Relaxed structures from a DFT study of Nb on Ti's site at the coherent twin boundary through the cations on (111) in TiN (Fm-3m)

They can include metastable forms and reference structures, such as a clean host or a free molecule. Learned potentials proposed many of the starting structures, and made any amorphous part.

A guest at one site (N126NbTi125), relaxed in r2SCAN:
252
Lattice="8.9782 0 0 -4.4891 7.7754 0 0 0 34.3876" pbc="T T T"
Ti 1.496 0.864 1.145
Ti 4.489 0.864 1.145
Ti 7.482 0.864 1.145
Ti 0 3.456 1.145
Ti 2.993 3.456 1.145
Ti 5.985 3.456 1.145
Ti -1.496 6.047 1.145
Ti 1.496 6.048 1.142
Ti 4.489 6.047 1.145
N -0.001 1.728 2.36
N 2.993 1.728 2.36
N 5.985 1.728 2.36
N -1.496 4.32 2.36
N 1.496 4.321 2.361
N 4.489 4.32 2.36
N -2.993 6.911 2.36
N 0.001 6.911 2.361
N 2.992 6.911 2.361
Ti 0.002 0.001 3.574
Ti 2.991 0.001 3.574
Ti 5.985 0.002 3.579
Ti -1.497 2.592 3.574
Ti 1.496 2.59 3.574
Ti 4.49 2.592 3.574
Ti -2.993 5.182 3.574
Ti -0.002 5.182 3.579
Ti 2.995 5.182 3.579
N 1.496 0.864 4.813
N 4.492 0.864 4.811
N 7.479 0.864 4.811
N -0.001 3.458 4.811
N 2.994 3.458 4.811
N 5.985 3.456 4.815
N -1.495 6.045 4.811
N 1.496 6.048 4.817
N 4.488 6.045 4.811
Ti -0.012 1.735 6.009
Ti 3.005 1.735 6.009
Ti 5.985 1.728 6.037
Ti -1.496 4.32 6.037
Ti 1.496 4.323 6.033
Ti 4.489 4.32 6.037
Ti -2.993 6.897 6.009
Ti 0.003 6.91 6.033
Ti 2.99 6.91 6.033
N 5.985 0.001 7.227
N -1.497 2.592 7.226
N 1.496 2.604 7.215
N 4.489 2.592 7.226
N -2.993 5.183 7.226
N -0.001 5.183 7.227
N 2.994 5.183 7.227
N -1.486 7.769 7.215
N 4.479 7.769 7.215
Nb 1.496 0.864 8.524
Ti 4.49 0.871 8.524
Ti 7.481 0.871 8.524
Ti -0.006 3.453 8.524
Ti 2.999 3.453 8.524
Ti 5.985 3.456 8.524
Ti -1.502 6.043 8.524
Ti 1.496 6.048 8.524
Ti 4.494 6.043 8.524
N 5.985 0.001 9.822
N -1.497 2.592 9.823
N 1.496 2.604 9.834
N 4.489 2.592 9.823
N -2.993 5.183 9.823
N -0.001 5.183 9.822
N 2.994 5.183 9.822
N -1.486 7.769 9.834
N 4.479 7.769 9.834
Ti -0.012 1.735 11.039
Ti 3.005 1.735 11.039
Ti 5.985 1.728 11.011
Ti -1.496 4.32 11.011
Ti 1.496 4.323 11.015
Ti 4.489 4.32 11.011
Ti -2.993 6.897 11.039
Ti 0.003 6.91 11.015
Ti 2.99 6.91 11.015
N 1.496 0.864 12.236
N 4.492 0.864 12.237
N 7.479 0.864 12.237
N -0.001 3.458 12.237
N 2.994 3.458 12.237
N 5.985 3.456 12.233
N -1.495 6.045 12.237
N 1.496 6.048 12.232
N 4.488 6.045 12.237
Ti 0.002 0.001 13.474
Ti 2.991 0.001 13.474
Ti 5.985 0.002 13.47
Ti -1.497 2.592 13.475
Ti 1.496 2.59 13.474
Ti 4.49 2.592 13.475
Ti -2.993 5.182 13.475
Ti -0.002 5.182 13.47
Ti 2.995 5.182 13.47
N -0.001 1.728 14.688
N 2.993 1.728 14.688
N 5.985 1.728 14.688
N -1.496 4.32 14.688
N 1.496 4.321 14.687
N 4.489 4.32 14.688
N -2.993 6.911 14.688
N 0.001 6.911 14.687
N 2.992 6.911 14.687
Ti 1.496 0.864 15.904
Ti 4.489 0.864 15.904
Ti 7.482 0.864 15.904
Ti 0 3.456 15.904
Ti 2.993 3.456 15.904
Ti 5.985 3.456 15.904
Ti -1.496 6.047 15.904
Ti 1.496 6.048 15.906
Ti 4.489 6.047 15.904
N 0 0 17.127
N 2.993 0 17.127
N 5.985 0 17.127
N -1.497 2.592 17.127
N 1.496 2.592 17.127
N 4.489 2.592 17.127
N -2.993 5.183 17.127
N 0 5.184 17.127
N 2.993 5.184 17.127
Ti 0 1.728 18.351
Ti 2.993 1.728 18.351
Ti 5.985 1.727 18.351
Ti -1.496 4.32 18.351
Ti 1.496 4.32 18.35
Ti 4.489 4.32 18.351
Ti -2.993 6.911 18.351
Ti 0 6.911 18.35
Ti 2.993 6.911 18.35
N 1.496 0.864 19.567
N 4.489 0.864 19.567
N 7.482 0.864 19.567
N 0 3.456 19.567
N 2.993 3.456 19.567
N 5.985 3.456 19.567
N -1.496 6.048 19.567
N 1.496 6.048 19.567
N 4.489 6.048 19.567
Ti 0 0 20.78
Ti 2.993 0 20.78
Ti 5.985 0 20.78
Ti -1.496 2.592 20.781
Ti 1.496 2.592 20.78
Ti 4.489 2.592 20.781
Ti -2.993 5.184 20.781
Ti 0 5.183 20.78
Ti 2.993 5.183 20.78
N 0 1.728 22.017
N 2.993 1.728 22.017
N 5.985 1.728 22.017
N -1.496 4.32 22.017
N 1.496 4.32 22.017
N 4.489 4.32 22.017
N -2.993 6.911 22.017
N 0 6.911 22.017
N 2.993 6.911 22.017
Ti 1.496 0.864 23.236
Ti 4.489 0.864 23.237
Ti 7.482 0.864 23.237
Ti 0 3.456 23.237
Ti 2.993 3.456 23.237
Ti 5.985 3.456 23.236
Ti -1.496 6.048 23.237
Ti 1.496 6.048 23.236
Ti 4.489 6.048 23.237
N 0 0 24.425
N 2.993 0 24.425
N 5.985 0 24.425
N -1.496 2.592 24.425
N 1.496 2.592 24.425
N 4.489 2.592 24.425
N -2.993 5.184 24.425
N 0 5.184 24.425
N 2.993 5.184 24.425
Ti 0 1.728 25.718
Ti 2.993 1.728 25.718
Ti 5.985 1.728 25.718
Ti -1.496 4.32 25.718
Ti 1.496 4.32 25.718
Ti 4.489 4.32 25.718
Ti -2.993 6.912 25.718
Ti 0 6.911 25.718
Ti 2.993 6.911 25.718
N 0 0 27.011
N 2.993 0 27.011
N 5.985 0 27.011
N -1.496 2.592 27.011
N 1.496 2.592 27.011
N 4.489 2.592 27.011
N -2.993 5.184 27.011
N 0 5.184 27.011
N 2.993 5.184 27.011
Ti 1.496 0.864 28.2
Ti 4.489 0.864 28.199
Ti 7.482 0.864 28.199
Ti 0 3.456 28.199
Ti 2.993 3.456 28.199
Ti 5.985 3.456 28.2
Ti -1.496 6.048 28.199
Ti 1.496 6.048 28.2
Ti 4.489 6.048 28.199
N 0 1.728 29.419
N 2.993 1.728 29.419
N 5.985 1.728 29.419
N -1.496 4.32 29.419
N 1.496 4.32 29.419
N 4.489 4.32 29.419
N -2.993 6.911 29.419
N 0 6.911 29.419
N 2.993 6.911 29.419
Ti 0 0 30.656
Ti 2.993 0 30.656
Ti 5.985 0 30.656
Ti -1.496 2.592 30.655
Ti 1.496 2.592 30.656
Ti 4.489 2.592 30.655
Ti -2.993 5.184 30.655
Ti 0 5.183 30.656
Ti 2.993 5.183 30.656
N 1.496 0.864 31.869
N 4.489 0.864 31.869
N 7.482 0.864 31.869
N 0 3.456 31.869
N 2.993 3.456 31.869
N 5.985 3.456 31.869
N -1.496 6.048 31.869
N 1.496 6.048 31.869
N 4.489 6.048 31.869
Ti 0 1.728 33.085
Ti 2.993 1.728 33.085
Ti 5.985 1.727 33.085
Ti -1.496 4.32 33.085
Ti 1.496 4.32 33.086
Ti 4.489 4.32 33.085
Ti -2.993 6.911 33.085
Ti 0 6.911 33.086
Ti 2.993 6.911 33.086
N 0 0 34.309
N 2.993 0 34.309
N 5.985 0 34.309
N -1.497 2.592 34.309
N 1.496 2.592 34.309
N 4.489 2.592 34.309
N -2.993 5.183 34.309
N 0 5.184 34.309
N 2.993 5.184 34.309

A guest at one site (N126NbTi125), relaxed in r2SCAN:
252
Lattice="8.9782 0 0 -4.4891 7.7754 0 0 0 34.3876" pbc="T T T"
Ti 1.496 0.864 1.145
Ti 4.49 0.864 1.145
Ti 7.482 0.861 1.139
Ti -0.003 3.457 1.142
Ti 2.993 3.457 1.145
Ti 5.988 3.457 1.142
Ti -1.496 6.044 1.142
Ti 1.499 6.049 1.139
Ti 4.487 6.049 1.139
N -0.002 1.73 2.358
N 2.993 1.728 2.363
N 5.987 1.73 2.358
N -1.496 4.32 2.363
N 1.494 4.32 2.358
N 4.491 4.32 2.358
N -2.992 6.909 2.358
N -0.001 6.909 2.358
N 2.993 6.911 2.365
Ti 0.005 0.003 3.58
Ti 5.98 0.003 3.58
Ti -1.496 2.59 3.578
Ti 1.494 2.593 3.577
Ti 4.492 2.593 3.577
Ti -2.994 5.184 3.578
Ti 0.001 5.184 3.578
Ti 2.993 5.178 3.58
Ti -1.496 7.773 3.577
N 1.459 0.843 4.795
N 4.526 0.843 4.795
N 7.482 0.864 4.818
N 0 3.455 4.818
N 2.993 3.499 4.795
N 5.985 3.455 4.818
N -1.496 6.048 4.818
N 1.497 6.048 4.818
N 4.489 6.048 4.818
Ti -0.009 1.727 6.04
Nb 2.993 1.728 6.013
Ti 5.995 1.727 6.04
Ti -1.496 4.32 6.034
Ti 1.492 4.328 6.04
Ti 4.493 4.328 6.04
Ti -2.998 6.904 6.04
Ti 0.005 6.904 6.04
Ti 2.993 6.911 6.036
N 0.001 0.001 7.233
N 5.984 0.001 7.233
N -1.496 2.591 7.233
N -2.993 5.184 7.233
N 0.001 5.184 7.233
N 2.993 5.182 7.233
N 1.468 2.608 7.258
N 4.518 2.608 7.258
N -1.496 7.742 7.258
Ti 1.495 0.863 8.542
Ti 4.491 0.863 8.542
Ti 7.482 0.861 8.53
Ti -0.004 3.458 8.533
Ti 2.993 3.458 8.542
Ti 5.99 3.458 8.533
Ti -1.496 6.043 8.533
Ti 1.499 6.049 8.53
Ti 4.486 6.049 8.53
N 0 0 9.825
N 2.993 0 9.832
N 5.986 0 9.825
N -1.496 2.591 9.826
N 1.496 2.592 9.832
N 4.489 2.592 9.832
N -2.993 5.184 9.826
N 0 5.184 9.826
N 2.993 5.184 9.825
Ti 0 1.728 11.013
Ti 2.993 1.728 11.025
Ti 5.985 1.728 11.013
Ti -1.496 4.32 11.014
Ti 1.496 4.319 11.013
Ti 4.489 4.319 11.013
Ti -2.992 6.911 11.013
Ti 0 6.911 11.013
Ti 2.993 6.911 11.012
N 1.496 0.864 12.236
N 4.49 0.864 12.236
N 7.482 0.864 12.234
N 0 3.456 12.235
N 2.993 3.456 12.236
N 5.986 3.456 12.235
N -1.496 6.047 12.235
N 1.497 6.048 12.234
N 4.489 6.048 12.234
Ti 0.001 0.001 13.472
Ti 5.984 0.001 13.472
Ti -1.496 2.591 13.473
Ti 1.495 2.592 13.473
Ti 4.49 2.592 13.473
Ti -2.993 5.184 13.473
Ti 0.001 5.184 13.473
Ti 2.993 5.182 13.472
Ti -1.496 7.774 13.473
N 0 1.728 14.686
N 2.993 1.728 14.686
N 5.986 1.728 14.686
N -1.496 4.32 14.685
N 1.496 4.32 14.686
N 4.489 4.32 14.686
N -2.993 6.911 14.686
N 0 6.911 14.686
N 2.993 6.911 14.685
Ti 1.496 0.864 15.901
Ti 4.49 0.864 15.901
Ti 7.482 0.864 15.9
Ti 0 3.456 15.9
Ti 2.993 3.456 15.901
Ti 5.985 3.456 15.9
Ti -1.496 6.048 15.9
Ti 1.496 6.047 15.9
Ti 4.489 6.047 15.9
N 0 0 17.125
N 2.993 0 17.125
N 5.986 0 17.125
N -1.496 2.592 17.125
N 1.496 2.592 17.125
N 4.489 2.592 17.125
N -2.993 5.184 17.125
N 0 5.184 17.125
N 2.993 5.184 17.125
Ti 2.993 1.728 18.35
Ti -1.496 4.32 18.349
Ti 2.993 6.911 18.349
Ti 0 1.728 18.35
Ti 5.985 1.728 18.35
Ti 1.496 4.32 18.35
Ti 4.489 4.32 18.35
Ti -2.993 6.911 18.35
Ti 0 6.911 18.35
N 1.496 0.864 19.565
N 4.489 0.864 19.565
N 7.482 0.864 19.565
N 0 3.456 19.565
N 2.993 3.456 19.565
N 5.986 3.456 19.565
N -1.496 6.047 19.565
N 1.496 6.048 19.565
N 4.489 6.048 19.565
Ti 0 0 20.778
Ti 2.993 0 20.777
Ti 5.986 0 20.778
Ti -1.496 2.592 20.778
Ti 1.496 2.592 20.777
Ti 4.489 2.592 20.777
Ti -2.993 5.183 20.778
Ti 0 5.183 20.778
Ti 2.993 5.184 20.778
N 0 1.728 22.015
N 2.993 1.728 22.015
N 5.986 1.728 22.015
N -1.496 4.32 22.016
N 1.496 4.32 22.015
N 4.489 4.32 22.015
N -2.993 6.911 22.015
N 0 6.911 22.015
N 2.993 6.911 22.016
Ti 1.496 0.864 23.236
Ti 4.489 0.864 23.236
Ti 7.482 0.864 23.236
Ti 0 3.456 23.236
Ti 2.993 3.456 23.236
Ti 5.986 3.456 23.236
Ti -1.496 6.047 23.236
Ti 1.496 6.048 23.236
Ti 4.489 6.048 23.236
N 0 0 24.422
N 2.993 0 24.422
N 5.986 0 24.422
N -1.496 2.592 24.423
N 1.496 2.592 24.422
N 4.489 2.592 24.422
N -2.993 5.184 24.423
N 0 5.184 24.423
N 2.993 5.184 24.422
Ti 0 1.728 25.715
Ti 2.993 1.728 25.715
Ti 5.985 1.728 25.715
Ti -1.496 4.32 25.716
Ti 1.496 4.32 25.715
Ti 4.489 4.32 25.715
Ti -2.993 6.912 25.715
Ti 0 6.912 25.715
Ti 2.993 6.911 25.716
N 0 0 27.01
N 2.993 0 27.009
N 5.985 0 27.01
N -1.496 2.592 27.01
N 1.496 2.592 27.009
N 4.489 2.592 27.009
N -2.993 5.184 27.01
N 0 5.184 27.01
N 2.993 5.183 27.01
Ti 1.497 0.864 28.2
Ti 4.488 0.864 28.2
Ti 7.482 0.864 28.198
Ti 0 3.456 28.199
Ti 2.993 3.455 28.2
Ti 5.985 3.456 28.199
Ti -1.496 6.048 28.199
Ti 1.496 6.048 28.198
Ti 4.489 6.048 28.198
N -0.001 1.728 29.417
N 2.993 1.728 29.417
N 5.986 1.728 29.417
N -1.496 4.32 29.417
N 1.496 4.32 29.417
N 4.49 4.32 29.417
N -2.993 6.911 29.417
N 0 6.911 29.417
N 2.993 6.911 29.417
Ti 0.001 0 30.654
Ti 2.993 0.002 30.653
Ti 5.985 0 30.654
Ti -1.496 2.593 30.653
Ti 1.498 2.591 30.653
Ti 4.488 2.591 30.653
Ti -2.992 5.183 30.653
Ti -0.001 5.183 30.653
Ti 2.993 5.183 30.654
N 1.496 0.864 31.869
N 4.489 0.864 31.869
N 7.482 0.864 31.868
N 0 3.455 31.868
N 2.993 3.456 31.869
N 5.985 3.455 31.868
N -1.496 6.048 31.868
N 1.497 6.048 31.868
N 4.489 6.048 31.868
Ti -0.001 1.728 33.086
Ti 2.993 1.728 33.082
Ti 5.986 1.728 33.086
Ti -1.496 4.32 33.085
Ti 1.496 4.32 33.086
Ti 4.49 4.32 33.086
Ti -2.993 6.911 33.086
Ti 0 6.911 33.086
Ti 2.993 6.911 33.085
N 0 0 34.306
N 2.993 0 34.309
N 5.985 0 34.306
N -1.496 2.592 34.308
N 1.497 2.592 34.309
N 4.489 2.592 34.309
N -2.992 5.183 34.308
N -0.001 5.183 34.308
N 2.993 5.183 34.306

A guest at one site (N126NbTi125), relaxed in r2SCAN:
252
Lattice="8.9782 0 0 -4.4891 7.7754 0 0 0 34.3876" pbc="T T T"
Ti 1.502 0.867 1.141
Ti 4.489 0.865 1.148
Ti 7.476 0.867 1.141
Ti 0 3.461 1.142
Ti 2.994 3.455 1.148
Ti 5.985 3.455 1.148
Ti -1.492 6.045 1.142
Ti 1.492 6.045 1.142
Ti 4.489 6.041 1.141
N 0 1.765 2.336
N -2.96 6.893 2.336
N 2.96 6.893 2.336
N 2.992 1.727 2.367
N 5.986 1.727 2.367
N -1.498 4.319 2.367
N 1.498 4.319 2.367
N 4.489 4.321 2.367
N 0 6.913 2.367
Nb 0 0 3.591
Ti 2.995 0 3.584
Ti 5.983 0 3.584
Ti -1.497 2.594 3.584
Ti 1.497 2.594 3.584
Ti 4.489 2.592 3.584
Ti -2.992 5.182 3.584
Ti 0 5.184 3.584
Ti 2.992 5.182 3.584
N 4.489 0.862 4.824
N 0 3.455 4.823
N 2.991 3.457 4.824
N 5.987 3.457 4.824
N -1.497 6.048 4.823
N 1.497 6.048 4.823
N 1.531 0.884 4.851
N 7.447 0.884 4.851
N 4.489 6.008 4.851
Ti -1.496 4.32 6.045
Ti 1.496 4.32 6.045
Ti 0 6.911 6.045
Ti 0 1.734 6.05
Ti 2.991 1.727 6.051
Ti 5.987 1.727 6.051
Ti 4.489 4.322 6.051
Ti -2.987 6.908 6.05
Ti 2.987 6.908 6.05
N 0 0 7.234
N -1.496 2.594 7.241
N 1.496 2.594 7.241
N 4.489 2.592 7.236
N -2.991 5.183 7.241
N 0 5.184 7.236
N 2.991 5.183 7.241
N -1.495 7.774 7.241
N 1.495 7.774 7.241
Ti 1.496 0.864 8.532
Ti 4.489 0.862 8.534
Ti 7.482 0.864 8.532
Ti 0 3.457 8.533
Ti 2.991 3.457 8.534
Ti 5.987 3.457 8.534
Ti -1.495 6.047 8.533
Ti 1.495 6.047 8.533
Ti 4.489 6.048 8.532
N 0 0 9.825
N 2.993 0 9.827
N 5.985 0 9.827
N -1.497 2.592 9.827
N 1.497 2.592 9.827
N 4.489 2.592 9.825
N -2.993 5.183 9.827
N 0 5.184 9.826
N 2.993 5.183 9.827
Ti 0 1.728 11.012
Ti 2.993 1.728 11.013
Ti 5.985 1.728 11.013
Ti -1.496 4.32 11.013
Ti 1.496 4.32 11.013
Ti 4.489 4.319 11.013
Ti -2.993 6.911 11.012
Ti 0 6.911 11.013
Ti 2.993 6.911 11.012
N 1.496 0.864 12.233
N 4.489 0.864 12.233
N 7.482 0.864 12.233
N 0 3.455 12.233
N 2.993 3.456 12.233
N 5.986 3.456 12.233
N -1.497 6.048 12.233
N 1.497 6.048 12.233
N 4.489 6.048 12.233
Ti 0 0 13.471
Ti 2.993 0 13.471
Ti 5.985 0 13.471
Ti -1.496 2.592 13.471
Ti 1.496 2.592 13.471
Ti 4.489 2.592 13.471
Ti -2.993 5.184 13.471
Ti 0 5.184 13.471
Ti 2.993 5.184 13.471
N 0 1.728 14.684
N 2.993 1.728 14.684
N 5.986 1.728 14.684
N -1.496 4.32 14.684
N 1.496 4.32 14.684
N 4.489 4.32 14.684
N -2.993 6.911 14.684
N 0 6.911 14.684
N 2.993 6.911 14.684
Ti 1.496 0.864 15.899
Ti 4.489 0.864 15.899
Ti 7.482 0.864 15.899
Ti 0 3.456 15.899
Ti 2.993 3.456 15.899
Ti 5.985 3.456 15.899
Ti -1.496 6.048 15.899
Ti 1.496 6.048 15.899
Ti 4.489 6.048 15.899
N 0 0 17.124
N 2.993 0 17.123
N 5.986 0 17.123
N -1.496 2.592 17.123
N 1.496 2.592 17.123
N 4.489 2.592 17.123
N -2.993 5.184 17.123
N 0 5.184 17.123
N 2.993 5.184 17.123
Ti 0 1.728 18.348
Ti 2.993 1.728 18.348
Ti 5.985 1.728 18.348
Ti -1.496 4.32 18.348
Ti 1.496 4.32 18.348
Ti 4.489 4.32 18.348
Ti -2.993 6.911 18.348
Ti 0 6.911 18.348
Ti 2.993 6.911 18.348
N 1.496 0.864 19.563
N 4.489 0.864 19.563
N 7.482 0.864 19.563
N 0 3.456 19.563
N 2.993 3.456 19.563
N 5.985 3.456 19.563
N -1.496 6.048 19.563
N 1.496 6.048 19.563
N 4.489 6.048 19.563
Ti 0 0 20.776
Ti 2.993 0 20.776
Ti 5.985 0 20.776
Ti -1.496 2.592 20.776
Ti 1.496 2.592 20.776
Ti 4.489 2.592 20.776
Ti -2.993 5.184 20.776
Ti 0 5.184 20.776
Ti 2.993 5.184 20.776
N 0 1.728 22.014
N 2.993 1.728 22.014
N 5.986 1.728 22.014
N -1.496 4.32 22.014
N 1.496 4.32 22.014
N 4.489 4.32 22.014
N -2.993 6.911 22.014
N 0 6.911 22.014
N 2.993 6.911 22.014
Ti 1.496 0.864 23.234
Ti 4.489 0.864 23.234
Ti 7.482 0.864 23.234
Ti 0 3.456 23.234
Ti 2.993 3.456 23.234
Ti 5.985 3.456 23.234
Ti -1.496 6.047 23.234
Ti 1.496 6.047 23.234
Ti 4.489 6.048 23.234
N 0 0 24.421
N 2.993 0 24.421
N 5.986 0 24.421
N -1.496 2.592 24.421
N 1.496 2.592 24.421
N 4.489 2.592 24.421
N -2.993 5.184 24.421
N 0 5.184 24.421
N 2.993 5.184 24.421
Ti 0 1.728 25.714
Ti 2.993 1.728 25.714
Ti 5.985 1.728 25.714
Ti -1.496 4.32 25.714
Ti 1.496 4.32 25.714
Ti 4.489 4.319 25.714
Ti -2.993 6.911 25.714
Ti 0 6.911 25.714
Ti 2.993 6.911 25.714
N 0 0 27.007
N 2.993 0 27.008
N 5.986 0 27.008
N -1.496 2.592 27.008
N 1.496 2.592 27.008
N 4.489 2.592 27.008
N -2.993 5.184 27.008
N 0 5.184 27.008
N 2.993 5.184 27.008
Ti 1.496 0.864 28.197
Ti 4.489 0.863 28.197
Ti 7.482 0.864 28.197
Ti 0 3.456 28.198
Ti 2.992 3.456 28.197
Ti 5.986 3.456 28.197
Ti -1.496 6.047 28.198
Ti 1.496 6.047 28.198
Ti 4.489 6.048 28.197
N 0 1.728 29.416
N 2.993 1.728 29.415
N 5.986 1.728 29.415
N -1.497 4.32 29.416
N 1.497 4.32 29.416
N 4.489 4.32 29.415
N -2.993 6.911 29.416
N 0 6.912 29.416
N 2.993 6.911 29.416
Ti 0 5.184 30.648
Ti 0 0 30.652
Ti 2.993 0.001 30.653
Ti 5.986 0.001 30.653
Ti -1.497 2.591 30.653
Ti 1.497 2.591 30.653
Ti 4.489 2.592 30.652
Ti -2.993 5.183 30.653
Ti 2.993 5.183 30.653
N 1.497 0.864 31.867
N 4.489 0.864 31.866
N 7.482 0.864 31.867
N 0 3.456 31.866
N 2.992 3.456 31.866
N 5.986 3.456 31.866
N -1.496 6.047 31.866
N 1.496 6.047 31.866
N 4.489 6.047 31.867
Ti 0 1.725 33.082
Ti 2.996 1.73 33.08
Ti 5.982 1.73 33.08
Ti -1.496 4.32 33.084
Ti 1.496 4.32 33.084
Ti 4.489 4.316 33.08
Ti -2.995 6.913 33.082
Ti 0 6.911 33.084
Ti 2.995 6.913 33.082
N 0 0 34.312
N 2.994 0.002 34.306
N 5.985 0.002 34.306
N 1.498 2.592 34.306
N 4.489 2.592 34.31
N 7.48 2.592 34.306
N 0 5.184 34.306
N 2.994 5.182 34.306
N 5.985 5.182 34.306
